Relaxed structures from a DFT study of a free-standing 0.66 nm thick (112) film of NbP (I41md); 6 atomic layers, unlike faces with the top one Nb-terminated

They can include metastable forms, forms that only their symmetry keeps from distorting, and reference structures, such as a clean host or a free molecule. Many lattices were held, and may come from another functional.

A film (6 Nb and 6 P atoms), relaxed in PBEsol:
12
Lattice="4.7377 0 0 0 6.2069 0 0 0 19.7" pbc="T T F"
P 2.405 0.893 7.484
P 1.148 3.997 7.484
Nb 0.006 1.807 7.932
Nb 3.547 4.91 7.932
P 4.736 0.039 9.637
P 3.555 3.142 9.637
Nb 2.38 0.92 10.051
Nb 1.173 4.024 10.051
P 1.134 2.213 11.962
Nb 3.537 3.086 12.034
P 2.42 5.317 11.962
Nb 0.017 6.19 12.034

A film (6 Nb and 6 P atoms), relaxed in r2SCAN:
12
Lattice="4.7377 0 0 0 6.2069 0 0 0 19.7" pbc="T T F"
P 2.423 0.892 7.441
P 1.131 3.996 7.441
Nb 0.006 1.807 7.917
Nb 3.547 4.91 7.917
P 4.737 0.039 9.638
P 3.554 3.142 9.638
Nb 2.379 0.924 10.043
Nb 1.175 4.027 10.043
P 1.136 2.213 12.015
Nb 3.535 3.083 12.045
P 2.417 5.317 12.015
Nb 0.018 6.187 12.045

A film (6 Nb and 6 P atoms, net moment 3.6 μB), relaxed in r2SCAN:
12
Lattice="4.7377 0 0 0 6.2069 0 0 0 19.7" pbc="T T F"
P 2.468 0.939 7.422
P 1.085 4.042 7.422
Nb 0.059 1.803 7.924
Nb 3.494 4.907 7.924
P 4.734 0.003 9.644
P 3.557 3.106 9.644
Nb 2.366 0.895 10.043
Nb 1.187 3.999 10.043
P 1.172 2.216 12.019
Nb 3.554 3.102 12.048
P 2.381 5.319 12.019
Nb 4.737 6.206 12.048
